Relaxed structures from a DFT study of an O vacancy holding one H in amorphous InGaZnO4 of low density (4.75 g/cm³)

They can include metastable forms and reference structures, such as a clean host or a free molecule. Learned potentials proposed many of the starting structures, and made any amorphous part.

A periodic cell (Ga24HIn24O95Zn24, charge +1), relaxed in r2SCAN:
168
Lattice="13.9184 0 0 0 13.9184 0 0 0 13.9184" pbc="T T T"
In 13.052 4.188 0.107
O 4.164 0.661 0.164
O 6.415 2.213 0.156
O 12.032 11.519 0.154
Ga 10.213 10.816 0.31
O 9.576 12.604 0.43
O 5.844 11.798 0.604
O 0.662 0.392 0.695
O 11.462 0.685 0.943
O 13.3 9.165 0.903
In 6.056 0.114 1.036
O 9.105 2.82 0.993
In 1.097 10.545 0.972
O 6.728 5.176 1.176
O 10.294 6.783 1.274
In 7.105 10.369 1.304
O 13.182 5.74 1.403
Ga 13.16 1.055 1.647
Zn 7.351 3.382 1.576
In 0.462 7.418 1.579
O 12.75 2.873 1.681
O 4.683 7.705 1.738
O 7.458 8.435 1.845
O 2.541 12.12 1.77
O 10.312 9.949 1.978
Zn 12.198 11.121 2.047
Zn 9.772 13.741 1.95
In 10.734 2.683 2.18
O 2.012 9.073 2.222
O 7.735 0.276 2.369
Zn 11.655 5.855 2.463
In 6.424 6.694 2.545
In 9.365 7.997 2.666
O 0.061 11.088 2.774
Ga 3.666 8.662 2.892
O 7.921 11.416 2.954
Ga 3.885 12.047 2.99
O 10.921 12.328 2.979
O 5.291 13.189 2.986
O 13.333 0.424 3.344
O 4.606 10.319 3.313
O 10.777 4.363 3.361
O 10.224 1.118 3.492
O 7.404 3.205 3.475
O 13.815 7.829 3.597
Ga 9.664 11.006 3.567
Ga 7.026 12.889 3.577
O 8.262 6.301 3.659
In 0.748 12.826 3.716
Zn 0.747 9.509 3.788
O 10.918 6.942 3.993
O 5.499 5.643 4.096
In 8.327 1.563 4.227
O 9.221 9.299 4.291
Ga 9.77 5.491 4.374
O 2.711 12.537 4.437
O 3.6 8.004 4.602
Zn 12.249 8.093 4.631
In 11.656 13.544 4.554
In 7.045 4.535 5.003
Ga 5.323 9.915 5.008
O 7.493 13.78 5.085
O 6.384 8.398 5.2
O 10.066 11.613 5.322
O 13.353 12.508 5.295
O 1.368 10.138 5.512
Ga 7.962 9.305 5.608
O 6.845 10.907 5.553
In 5.088 6.765 5.78
O 9.068 4.756 5.882
O 12.15 9.481 5.867
Ga 2.67 11.494 5.932
O 7.515 2.431 6.13
O 10.688 0.391 6.194
O 4.058 10.328 6.24
Zn 13.484 10.873 6.25
In 2.634 8.625 6.391
Ga 10.636 10.264 6.488
O 6.35 5.419 6.783
Zn 9.596 12.845 6.803
In 6.793 0.643 6.96
O 9.113 9.317 7.025
O 5.275 12.989 7.023
Ga 6.628 11.735 7.206
O 3.917 7.329 7.353
In 8.733 3.518 7.471
O 2.301 12.096 7.606
O 7.946 12.948 7.703
Zn 11.225 0.97 7.881
O 10.627 11.433 7.994
O 13.656 11.006 8.122
Zn 3.788 13.142 8.133
O 2.017 9.063 8.325
O 9.834 2.119 8.403
O 6.92 10.45 8.479
O 5.994 1.277 8.741
Zn 6.337 5.431 8.666
Zn 8.912 10.404 8.673
Ga 1.426 10.755 8.692
Zn 12.334 12.11 8.938
O 12.448 0.168 9.036
Zn 3.674 8.299 9.085
O 7.614 3.792 9.204
O 4.974 4.242 9.482
Ga 6.103 2.831 9.685
O 3.59 0.088 9.795
O 4.313 9.942 9.982
O 7.2 6.534 10.068
Ga 6.016 10.543 10.066
Zn 5.621 0.038 10.19
O 0.603 2.244 10.243
Zn 9.636 2.548 10.231
O 9.877 4.8 10.184
O 4.433 7.053 10.35
Ga 12.889 1.316 10.383
Zn 2.41 1.497 10.423
O 9.555 9.954 10.387
O 1.755 11.162 10.454
O 11.63 2.62 10.589
O 12.524 11.369 10.763
O 6.197 12.233 10.781
In 3.944 5.109 11.029
Ga 8.468 5.611 10.999
Zn 2.651 12.766 10.972
In 11.629 4.573 11.113
Ga 6.006 7.573 11.055
O 6.758 9.242 11.215
Ga 10.857 10.935 11.205
O 5.889 1.829 11.316
O 3.076 3.04 11.414
In 1.094 3.933 11.458
O 2.039 5.789 11.459
Zn 3.265 10.196 11.611
Zn 0.223 10.919 11.68
O 10.12 12.542 11.732
O 8.95 2.004 11.92
O 13.341 5.136 12.006
In 8.706 8.985 12.003
O 1.974 0.375 12.092
O 12.903 0.472 12.061
O 0.122 8.967 12.071
O 9.168 6.974 12.197
O 7.779 4.577 12.373
O 3.737 11.976 12.406
Ga 7.315 1.575 12.54
H 12.67 6.569 12.513
Zn 5.619 12.181 12.646
O 10.835 9.663 12.735
Zn 8.478 12.515 12.74
O 11.972 7.213 12.79
In 1.489 7.411 12.754
Ga 0.489 1.084 12.922
O 4.805 4.483 12.855
O 5.981 7.068 12.854
O 3.134 8.748 12.852
In 4.463 2.411 12.955
O 7.031 13.715 12.986
Ga 12.554 8.978 13.142
O 0.543 2.907 13.19
Zn 9.284 3.488 13.172
O 10.913 4.617 13.188
O 1.118 11.665 13.244
In 11.451 13.344 13.196
Ga 6.375 5.305 13.341
Ga 10.407 6.425 13.464
O 8.404 10.424 13.502
Zn 4.519 7.919 13.79
In 2.594 13.149 13.854

A periodic cell (Ga24HIn24O95Zn24, charge +1), relaxed in HSE06:
168
Lattice="13.9184 0 0 0 13.9184 0 0 0 13.9184" pbc="T T T"
O 4.169 0.654 0.116
O 6.415 2.204 0.121
In 13.076 4.198 0.129
O 12.05 11.546 0.224
Ga 10.25 10.812 0.34
O 9.593 12.59 0.462
O 5.898 11.792 0.573
O 0.652 0.406 0.714
O 13.342 9.142 0.886
In 6.048 0.11 0.989
O 11.459 0.677 0.976
O 9.104 2.859 1.014
In 1.062 10.566 0.982
O 6.681 5.18 1.164
O 10.329 6.823 1.288
In 7.142 10.375 1.3
O 13.205 5.733 1.428
Zn 7.326 3.391 1.565
In 0.493 7.405 1.567
Ga 13.155 1.071 1.663
O 12.722 2.877 1.677
O 4.689 7.734 1.746
O 2.554 12.101 1.73
O 7.464 8.441 1.832
O 10.313 9.979 2.025
Zn 9.765 13.755 1.966
Zn 12.166 11.205 2.123
In 10.72 2.708 2.203
O 2.015 9.092 2.21
O 7.709 0.284 2.332
Zn 11.673 5.877 2.486
In 6.421 6.702 2.523
In 9.361 8.004 2.672
O 0.053 11.114 2.785
Ga 3.656 8.668 2.902
O 5.259 13.189 2.928
O 7.894 11.426 2.965
Ga 3.862 12.042 2.977
O 10.872 12.364 3.056
O 4.583 10.326 3.347
O 13.331 0.442 3.364
O 10.784 4.38 3.375
O 10.185 1.161 3.515
O 7.335 3.207 3.471
Ga 6.986 12.908 3.528
O 8.263 6.301 3.618
O 13.828 7.814 3.584
Ga 9.621 11.004 3.609
Zn 0.747 9.502 3.763
In 0.72 12.836 3.755
O 10.907 6.954 4.016
O 5.501 5.671 4.08
In 8.266 1.571 4.191
O 9.16 9.285 4.29
Ga 9.76 5.507 4.366
O 2.683 12.53 4.422
O 3.547 7.973 4.589
In 11.656 13.597 4.566
Zn 12.284 8.051 4.658
In 7.02 4.551 4.986
Ga 5.326 9.929 5.03
O 7.4 13.81 5.034
O 6.35 8.395 5.238
O 13.319 12.509 5.298
O 10.013 11.549 5.368
O 1.346 10.128 5.5
Ga 7.945 9.274 5.641
O 6.849 10.881 5.597
In 5.053 6.758 5.767
O 9.028 4.775 5.857
O 12.144 9.455 5.881
Ga 2.648 11.471 5.911
O 7.524 2.415 6.112
O 10.726 0.356 6.233
O 4.024 10.306 6.224
Zn 13.463 10.862 6.252
In 2.609 8.61 6.372
Ga 10.623 10.211 6.506
O 6.315 5.412 6.763
In 6.758 0.645 6.921
Zn 9.643 12.808 6.85
O 9.118 9.237 7.04
O 5.281 12.97 7.042
Ga 6.666 11.754 7.224
O 3.866 7.298 7.32
In 8.74 3.506 7.418
O 2.285 12.092 7.573
O 7.953 13.006 7.663
Zn 11.285 1.034 7.876
O 10.625 11.381 8.011
O 13.659 11.023 8.118
Zn 3.755 13.157 8.096
O 2.011 9.061 8.3
O 9.962 2.259 8.373
O 6.969 10.475 8.496
O 5.962 1.278 8.697
Zn 6.361 5.418 8.656
Zn 8.946 10.314 8.701
Ga 1.425 10.749 8.673
Zn 12.342 12.113 8.957
O 12.45 0.183 9.064
Zn 3.668 8.268 9.059
O 7.633 3.75 9.154
O 4.991 4.233 9.472
Ga 6.109 2.819 9.646
O 3.559 0.085 9.771
O 4.346 9.89 9.973
O 7.221 6.529 10.069
Ga 6.029 10.53 10.058
Zn 5.596 0.038 10.153
Zn 9.633 2.631 10.204
O 9.898 4.846 10.228
O 0.587 2.259 10.267
O 4.46 7.017 10.309
Ga 12.874 1.328 10.418
Zn 2.391 1.497 10.421
O 9.595 9.933 10.428
O 1.775 11.149 10.43
O 11.626 2.634 10.632
O 12.541 11.356 10.77
O 6.162 12.228 10.752
In 3.947 5.096 11.001
Ga 8.494 5.661 11.036
Ga 6.01 7.568 11.038
Zn 2.649 12.762 10.968
In 11.64 4.575 11.145
O 6.783 9.229 11.204
Ga 10.888 10.923 11.244
O 5.893 1.822 11.281
O 3.075 3.031 11.41
In 1.102 3.931 11.478
O 2.051 5.771 11.451
Zn 3.281 10.181 11.588
Zn 0.253 10.884 11.663
O 10.163 12.529 11.779
O 8.932 2.042 11.89
O 13.35 5.125 12.027
In 8.712 8.995 12.023
O 1.956 0.364 12.094
O 12.895 0.496 12.1
O 0.138 8.934 12.054
O 9.185 7.006 12.237
O 7.801 4.616 12.391
O 3.737 11.964 12.394
Ga 7.313 1.571 12.503
H 12.68 6.545 12.516
Zn 5.619 12.176 12.623
In 1.509 7.397 12.748
O 4.817 4.47 12.814
O 5.971 7.065 12.834
O 11.987 7.193 12.785
O 3.156 8.705 12.799
O 10.887 9.674 12.772
Zn 8.511 12.524 12.775
Ga 0.495 1.094 12.943
In 4.475 2.408 12.925
O 7.048 13.715 12.956
Ga 12.588 8.942 13.141
O 0.556 2.917 13.209
Zn 9.289 3.487 13.178
O 10.924 4.626 13.212
O 1.122 11.652 13.24
In 11.476 13.341 13.236
Ga 6.367 5.309 13.325
Ga 10.426 6.429 13.488
O 8.446 10.413 13.519
Zn 4.521 7.915 13.796
In 2.599 13.131 13.834
